Relaxed structures from a DFT study of these cases:
- N in place of one Si atom in the top plane of the Si/Ti-terminated TiSi(210) surface; axes b < c < a
- N in place of one Si atom 0.7 Å below the Si/Ti-terminated TiSi(210) surface; axes b < c < a
- N in place of one Si atom 3.4 Å below the Si/Ti-terminated TiSi(210) surface; axes b < c < a
- N in place of one Si atom 5.0 Å below the Si/Ti-terminated TiSi(210) surface; axes b < c < a

They can include metastable forms, forms that only their symmetry keeps from distorting, and reference structures, such as a clean host or a free molecule. Many lattices were held, and may come from another functional. Learned potentials proposed many of the starting structures, and made any amorphous part.

A slab (1 N, 39 Si and 40 Ti atoms), relaxed in rev-vdW-DF2 with the first 24 atoms held:
80
Lattice="10.9641 0 0 -4.5495 8.8918 0 0 0 24" pbc="T T F"
Si 2.249 3.132 5.5
Si 7.063 4.437 5.5
Si -0.026 7.578 5.5
Si 4.788 8.883 5.5
Ti 0.701 1.08 5.642
Ti 4.493 4.382 5.642
Ti -1.574 5.526 5.642
Ti 2.218 8.828 5.642
Ti 3.853 1.25 6.136
Ti 8.75 2.393 6.136
Ti 1.578 5.696 6.136
Ti 6.475 6.839 6.136
Si 6.18 2.338 6.278
Si 0.03 3.644 6.278
Si 3.905 6.785 6.278
Si -2.245 8.089 6.278
Si -0.157 1.901 7.926
Si 4.657 3.206 7.926
Si -2.432 6.347 7.926
Si 2.382 7.652 7.926
Ti 2.087 3.151 8.068
Ti 6.984 4.295 8.068
Ti -0.188 7.597 8.068
Ti 4.709 8.741 8.068
Ti 1.442 0.029 8.575
Ti 6.349 1.153 8.585
Ti -0.831 4.474 8.573
Ti 4.076 5.595 8.573
Si 3.767 1.115 8.685
Si 8.59 2.406 8.703
Si 1.498 5.555 8.697
Si 6.316 6.854 8.698
Si 8.406 0.681 10.375
Si 2.269 1.973 10.371
Si 6.137 5.123 10.36
Si -0.005 6.416 10.363
Ti -0.31 1.916 10.497
Ti 4.586 3.067 10.493
Ti -2.581 6.367 10.492
Ti 2.314 7.516 10.486
Ti -0.588 8.825 10.936
Ti 7.748 3.244 10.983
Ti 1.691 4.381 10.98
Ti 5.473 7.688 10.977
Si -0.881 4.315 11.138
Si 3.923 5.64 11.145
Si -3.165 8.767 11.137
Si 6.193 1.21 11.178
Si 1.479 8.309 12.739
Si -0.128 0.773 12.768
Si 3.776 3.868 12.765
Si -2.395 5.216 12.754
Ti 5.984 5.195 12.946
Ti -0.056 6.23 12.949
Ti 8.231 0.72 12.977
Ti 2.228 1.806 12.972
Ti -0.731 3.149 13.44
Ti 3.066 6.428 13.447
Ti -3.026 7.587 13.429
Si 7.634 3.17 13.548
Si 5.345 7.615 13.544
Si -0.757 8.731 13.46
Ti 5.335 1.977 13.614
Si 1.562 4.316 13.555
Ti 1.33 8.407 15.228
Ti -0.189 0.632 15.274
Ti 3.625 3.968 15.266
Ti -2.447 5.101 15.267
Si 6.202 4.025 15.359
Si -0.919 7.172 15.404
Si 1.366 2.687 15.494
Si 3.91 8.402 15.452
Ti 3.29 0.902 15.651
N 5.233 1.318 15.664
Ti 7.637 1.893 15.678
Ti 0.696 5.241 15.702
Ti 5.634 6.422 15.71
Si -0.963 3.133 16.084
Si 2.988 6.299 16.125
Si -3.124 7.679 16.098

A slab (1 N, 39 Si and 40 Ti atoms), relaxed in rev-vdW-DF2 with the first 24 atoms held:
80
Lattice="10.9641 0 0 -4.5495 8.8918 0 0 0 24" pbc="T T F"
Si 2.249 3.132 5.5
Si 7.063 4.437 5.5
Si -0.026 7.578 5.5
Si 4.788 8.883 5.5
Ti 0.701 1.08 5.642
Ti 4.493 4.382 5.642
Ti -1.574 5.526 5.642
Ti 2.218 8.828 5.642
Ti 3.853 1.25 6.136
Ti 8.75 2.393 6.136
Ti 1.578 5.696 6.136
Ti 6.475 6.839 6.136
Si 6.18 2.338 6.278
Si 0.03 3.644 6.278
Si 3.905 6.785 6.278
Si -2.245 8.089 6.278
Si -0.157 1.901 7.926
Si 4.657 3.206 7.926
Si -2.432 6.347 7.926
Si 2.382 7.652 7.926
Ti 2.087 3.151 8.068
Ti 6.984 4.295 8.068
Ti -0.188 7.597 8.068
Ti 4.709 8.741 8.068
Ti 1.439 0.028 8.566
Ti 6.351 1.151 8.569
Ti -0.829 4.478 8.585
Ti 4.073 5.594 8.574
Si 3.769 1.111 8.687
Si 8.591 2.41 8.7
Si 1.494 5.56 8.705
Si 6.316 6.849 8.697
Si 2.259 1.978 10.35
Si 8.409 0.679 10.366
Si 6.138 5.118 10.369
Si -0.002 6.424 10.399
Ti -0.319 1.929 10.492
Ti 4.589 3.059 10.488
Ti -2.585 6.366 10.493
Ti 2.315 7.509 10.497
Ti 7.759 3.244 10.986
Ti 1.682 4.381 10.984
Ti 5.465 7.684 10.965
Ti -0.594 8.839 10.958
Si 6.203 1.193 11.134
Si 3.922 5.635 11.143
Si -3.169 8.771 11.122
Si -0.881 4.336 11.161
Si -0.165 0.755 12.738
Si 3.76 3.863 12.749
Si -2.408 5.238 12.78
Si 1.459 8.318 12.754
Ti 2.168 1.814 12.923
Ti 8.221 0.71 12.961
Ti 5.971 5.152 12.964
Ti -0.096 6.272 13.135
Ti 5.365 1.993 13.422
Ti -0.72 3.136 13.441
Ti -3.06 7.625 13.404
Ti 3.062 6.405 13.452
Si 5.33 7.586 13.535
Si -0.768 8.792 13.497
Si 7.67 3.162 13.571
Si 1.563 4.305 13.564
Ti -0.267 0.613 15.243
Ti 3.668 3.801 15.249
N -0.276 6.518 15.243
Ti 1.166 8.082 15.232
Ti -2.077 5.423 15.257
Si 1.378 2.591 15.427
Si 6.287 3.895 15.445
Si 3.834 8.305 15.413
Ti 2.963 0.66 15.669
Ti 7.934 1.869 15.695
Ti 5.626 6.343 15.679
Ti 0.849 5.14 15.799
Si 5.292 1.718 16.042
Si -0.859 3.195 16.133
Si -3.253 7.66 16.064
Si 3.08 6.19 16.163

A slab (1 N, 39 Si and 40 Ti atoms), relaxed in rev-vdW-DF2 with the first 24 atoms held:
80
Lattice="10.9641 0 0 -4.5495 8.8918 0 0 0 24" pbc="T T F"
Si 2.249 3.132 5.5
Si 7.063 4.437 5.5
Si -0.026 7.578 5.5
Si 4.788 8.883 5.5
Ti 0.701 1.08 5.642
Ti 4.493 4.382 5.642
Ti -1.574 5.526 5.642
Ti 2.218 8.828 5.642
Ti 3.853 1.25 6.136
Ti 8.75 2.393 6.136
Ti 1.578 5.696 6.136
Ti 6.475 6.839 6.136
Si 6.18 2.338 6.278
Si 0.03 3.644 6.278
Si 3.905 6.785 6.278
Si -2.245 8.089 6.278
Si -0.157 1.901 7.926
Si 4.657 3.206 7.926
Si -2.432 6.347 7.926
Si 2.382 7.652 7.926
Ti 2.087 3.151 8.068
Ti 6.984 4.295 8.068
Ti -0.188 7.597 8.068
Ti 4.709 8.741 8.068
Ti 1.44 0.027 8.571
Ti 6.351 1.15 8.561
Ti -0.83 4.474 8.593
Ti 4.074 5.595 8.576
Si 3.765 1.116 8.673
Si 8.591 2.411 8.703
Si 1.493 5.556 8.706
Si 6.317 6.848 8.701
Si 8.411 0.677 10.365
Si 2.255 1.973 10.35
Si 6.135 5.113 10.375
Si -0.006 6.419 10.397
Ti -0.321 1.936 10.503
Ti 4.58 3.061 10.485
Ti -2.591 6.362 10.508
Ti 2.322 7.503 10.478
Ti -0.594 8.831 10.91
Ti 7.759 3.24 10.996
Ti 1.674 4.377 10.991
Ti 5.462 7.676 10.969
Si 6.201 1.195 11.113
Si 3.917 5.623 11.15
Si -3.179 8.772 11.128
Si -0.893 4.345 11.18
Si -0.183 0.743 12.75
Si 1.456 8.317 12.712
Si 3.733 3.839 12.761
Si -2.429 5.227 12.82
Ti 2.114 1.825 12.932
Ti 8.21 0.704 12.959
Ti 5.945 5.122 12.976
Ti -0.137 6.311 13.112
Ti 5.368 1.987 13.399
Ti -0.733 3.143 13.447
Ti 3.031 6.399 13.441
Ti -3.095 7.602 13.408
Si -0.777 8.845 13.384
Si 5.305 7.57 13.536
Si 7.655 3.148 13.589
Si 1.522 4.326 13.569
Ti 1.269 8.112 15.205
Ti -0.297 0.61 15.259
Ti 3.628 3.816 15.266
Ti -2.18 5.498 15.344
Si 1.349 2.596 15.43
Si 3.85 8.282 15.426
Si 6.249 3.811 15.484
N -0.411 6.793 15.512
Ti 5.485 6.213 15.632
Ti 7.896 1.826 15.704
Ti 0.703 5.236 15.742
Ti -1.358 8.571 15.7
Si 5.183 1.639 15.991
Si -0.901 3.197 16.105
Si 2.977 6.173 16.139
Si -3.495 7.536 16.161

A slab (1 N, 39 Si and 40 Ti atoms), relaxed in rev-vdW-DF2 with the first 24 atoms held:
80
Lattice="10.9641 0 0 -4.5495 8.8918 0 0 0 24" pbc="T T F"
Si 2.249 3.132 5.5
Si 7.063 4.437 5.5
Si -0.026 7.578 5.5
Si 4.788 8.883 5.5
Ti 0.701 1.08 5.642
Ti 4.493 4.382 5.642
Ti -1.574 5.526 5.642
Ti 2.218 8.828 5.642
Ti 3.853 1.25 6.136
Ti 8.75 2.393 6.136
Ti 1.578 5.696 6.136
Ti 6.475 6.839 6.136
Si 6.18 2.338 6.278
Si 0.03 3.644 6.278
Si 3.905 6.785 6.278
Si -2.245 8.089 6.278
Si -0.157 1.901 7.926
Si 4.657 3.206 7.926
Si -2.432 6.347 7.926
Si 2.382 7.652 7.926
Ti 2.087 3.151 8.068
Ti 6.984 4.295 8.068
Ti -0.188 7.597 8.068
Ti 4.709 8.741 8.068
Ti 1.444 0.035 8.573
Ti 6.346 1.143 8.561
Ti -0.834 4.465 8.593
Ti 4.083 5.605 8.574
Si 3.769 1.112 8.693
Si 8.585 2.4 8.673
Si 1.486 5.562 8.692
Si 6.331 6.858 8.71
Si 8.39 0.673 10.347
Si 2.259 2.003 10.357
Si 6.145 5.12 10.356
Si -0.059 6.402 10.373
Ti -0.326 1.935 10.464
Ti 4.578 3.074 10.491
Ti 2.281 7.503 10.486
Ti -2.617 6.321 10.808
Ti 7.72 3.203 10.9
Ti 1.679 4.411 10.958
Ti 5.473 7.716 10.962
Ti -0.612 8.853 10.973
Si 6.178 1.183 11.122
Si 3.94 5.671 11.14
Si -3.173 8.812 11.129
Si -0.959 4.321 11.197
Si -0.172 0.835 12.724
Si 1.42 8.3 12.74
Si 3.814 3.952 12.763
Ti 8.209 0.717 12.93
Ti 2.181 1.909 12.946
Ti 6.255 5.3 12.906
N -2.605 5.999 12.935
Ti -0.399 6.256 12.953
Ti 5.401 2.048 13.41
Ti -0.676 3.163 13.433
Si 7.729 3.225 13.421
Ti 3.098 6.506 13.433
Si 1.542 4.451 13.502
Si 5.37 7.667 13.536
Ti -3.015 7.805 13.462
Si 3.824 0.004 13.553
Ti -2.451 5.239 14.892
Ti -0.214 0.761 15.246
Ti 3.646 4.012 15.247
Si 6.255 4.006 15.312
Ti 1.355 8.459 15.254
Si 1.326 2.841 15.428
Si -0.943 7.316 15.498
Si 3.932 8.442 15.455
Ti 7.907 1.997 15.608
Ti 0.646 5.377 15.629
Ti 2.979 0.962 15.704
Ti 5.625 6.436 15.672
Si 5.298 1.94 16.077
Si -0.935 3.342 16.054
Si 2.978 6.359 16.091
Si -3.196 7.743 16.094

A slab (1 N, 39 Si and 40 Ti atoms), relaxed in rev-vdW-DF2 with the first 24 atoms held:
80
Lattice="10.9641 0 0 -4.5495 8.8918 0 0 0 24" pbc="T T F"
Si 2.249 3.132 5.5
Si 7.063 4.437 5.5
Si -0.026 7.578 5.5
Si 4.788 8.883 5.5
Ti 0.701 1.08 5.642
Ti 4.493 4.382 5.642
Ti -1.574 5.526 5.642
Ti 2.218 8.828 5.642
Ti 3.853 1.25 6.136
Ti 8.75 2.393 6.136
Ti 1.578 5.696 6.136
Ti 6.475 6.839 6.136
Si 6.18 2.338 6.278
Si 0.03 3.644 6.278
Si 3.905 6.785 6.278
Si -2.245 8.089 6.278
Si -0.157 1.901 7.926
Si 4.657 3.206 7.926
Si -2.432 6.347 7.926
Si 2.382 7.652 7.926
Ti 2.087 3.151 8.068
Ti 6.984 4.295 8.068
Ti -0.188 7.597 8.068
Ti 4.709 8.741 8.068
Ti 1.431 0.02 8.57
Ti 6.346 1.165 8.575
Ti -0.848 4.466 8.573
Si 1.458 5.557 8.645
Si 3.761 1.107 8.687
Si 8.594 2.395 8.693
Si 6.31 6.813 8.728
Ti 4.032 5.635 8.864
Si 8.436 0.657 10.36
Si 2.276 1.994 10.375
Si 6.109 5.06 10.434
Si -0.005 6.427 10.352
Ti 2.265 7.556 10.439
Ti -0.29 1.885 10.482
Ti 4.64 2.983 10.466
Ti -2.573 6.3 10.494
Ti 1.983 4.567 10.934
N 3.511 6.173 10.945
Ti 7.842 3.224 10.985
Ti 5.274 7.47 10.989
Ti -0.573 8.85 10.961
Si -0.746 4.303 11.141
Si -3.174 8.71 11.104
Si 6.246 1.206 11.158
Si -0.084 0.715 12.73
Si 3.9 3.866 12.675
Si 1.546 8.302 12.738
Si -2.304 5.172 12.755
Ti 2.265 1.772 12.947
Ti 0.012 6.236 12.937
Ti 8.317 0.683 12.956
Ti 6.11 5.104 13.016
Ti 3.216 6.373 13.054
Ti -0.614 3.116 13.422
Ti -2.923 7.561 13.411
Ti 5.44 1.954 13.469
Si 1.684 4.311 13.482
Si 5.447 7.53 13.527
Si -0.655 8.756 13.525
Si 7.752 3.114 13.558
Ti -0.104 0.596 15.234
Ti 3.729 3.848 15.202
Ti 1.434 8.33 15.237
Ti -2.366 5.051 15.267
Si 1.426 2.693 15.414
Si -0.852 7.144 15.426
Si 4.027 8.32 15.417
Si 6.309 3.871 15.463
Ti 0.778 5.234 15.614
Ti 3.059 0.801 15.669
Ti 7.994 1.852 15.689
Ti 5.723 6.311 15.678
Si 3.081 6.221 15.931
Si 5.358 1.788 16.124
Si -0.811 3.151 16.084
Si -3.094 7.607 16.088
